Relaxed structures: Pt2SSe

In Pt2SSe, every Pt atom was replaced by Mg or Pd. Each began in the structure of Pt2SSe, and the atoms and the lattice relaxed within its symmetry.

Pt2SSe (P-4m2), relaxed in LDA (GPAW):
{"group": "P-4m2", "cell": {"a": 3.521, "c": 6.214}, "sites": [["Pt", "2g", 0, 0.5, 0.2611], ["S", "1d", 0, 0, 0.5], ["Se", "1a", 0, 0, 0]]}

Pt2SSe (P-4m2), relaxed in TM (VASP):
{"group": "P-4m2", "cell": {"a": 3.544, "c": 6.305}, "sites": [["Pt", "2g", 0, 0.5, 0.2601], ["S", "1d", 0, 0, 0.5], ["Se", "1a", 0, 0, 0]]}

Mg2SSe (P-4m2), unstable to distortion according to a learned potential, relaxed in r2SCAN (VASP):
{"group": "P-4m2", "cell": {"a": 3.782, "c": 6.939}, "sites": [["Mg", "2g", 0, 0.5, 0.2598], ["S", "1d", 0, 0, 0.5], ["Se", "1a", 0, 0, 0]]}

Mg2SSe (P-4m2), unstable to distortion according to a learned potential, relaxed in PBEsol (VASP):
{"group": "P-4m2", "cell": {"a": 3.772, "c": 6.933}, "sites": [["Mg", "2g", 0, 0.5, 0.2602], ["S", "1d", 0, 0, 0.5], ["Se", "1a", 0, 0, 0]]}

Mg2SSe (P-4m2), unstable to distortion according to a learned potential, relaxed in LDA (GPAW):
{"group": "P-4m2", "cell": {"a": 3.733, "c": 6.873}, "sites": [["Mg", "2g", 0, 0.5, 0.26], ["S", "1d", 0, 0, 0.5], ["Se", "1a", 0, 0, 0]]}

Mg2SSe (P-4m2), unstable to distortion according to a learned potential, relaxed in TM (VASP):
{"group": "P-4m2", "cell": {"a": 3.757, "c": 6.941}, "sites": [["Mg", "2g", 0, 0.5, 0.2601], ["S", "1d", 0, 0, 0.5], ["Se", "1a", 0, 0, 0]]}

Pd2SSe (P-4m2), relaxed in LDA (GPAW):
{"group": "P-4m2", "cell": {"a": 3.517, "c": 6.239}, "sites": [["Pd", "2g", 0, 0.5, 0.261], ["S", "1d", 0, 0, 0.5], ["Se", "1a", 0, 0, 0]]}

Pd2SSe (P-4m2), relaxed in TM (VASP):
{"group": "P-4m2", "cell": {"a": 3.536, "c": 6.373}, "sites": [["Pd", "2g", 0, 0.5, 0.26], ["S", "1d", 0, 0, 0.5], ["Se", "1a", 0, 0, 0]]}

Mg2SSe (P-4m2), held on the lattice of Pt2SSe, relaxed in r2SCAN (VASP):
{"group": "P-4m2", "cell": {"a": 3.581, "c": 6.278}, "sites": [["Mg", "2g", 0, 0.5, 0.2603], ["S", "1d", 0, 0, 0.5], ["Se", "1a", 0, 0, 0]]}

Mg2SSe (P-4m2), held on the lattice of Pt2SSe, relaxed in PBEsol (VASP):
{"group": "P-4m2", "cell": {"a": 3.558, "c": 6.24}, "sites": [["Mg", "2g", 0, 0.5, 0.2608], ["S", "1d", 0, 0, 0.5], ["Se", "1a", 0, 0, 0]]}

Mg2SSe (P-4m2), held on the lattice of Pt2SSe, relaxed in LDA (GPAW):
{"group": "P-4m2", "cell": {"a": 3.521, "c": 6.215}, "sites": [["Mg", "2g", 0, 0.5, 0.2606], ["S", "1d", 0, 0, 0.5], ["Se", "1a", 0, 0, 0]]}

Mg2SSe (P-4m2), held on the lattice of Pt2SSe, relaxed in TM (VASP):
{"group": "P-4m2", "cell": {"a": 3.544, "c": 6.305}, "sites": [["Mg", "2g", 0, 0.5, 0.2605], ["S", "1d", 0, 0, 0.5], ["Se", "1a", 0, 0, 0]]}
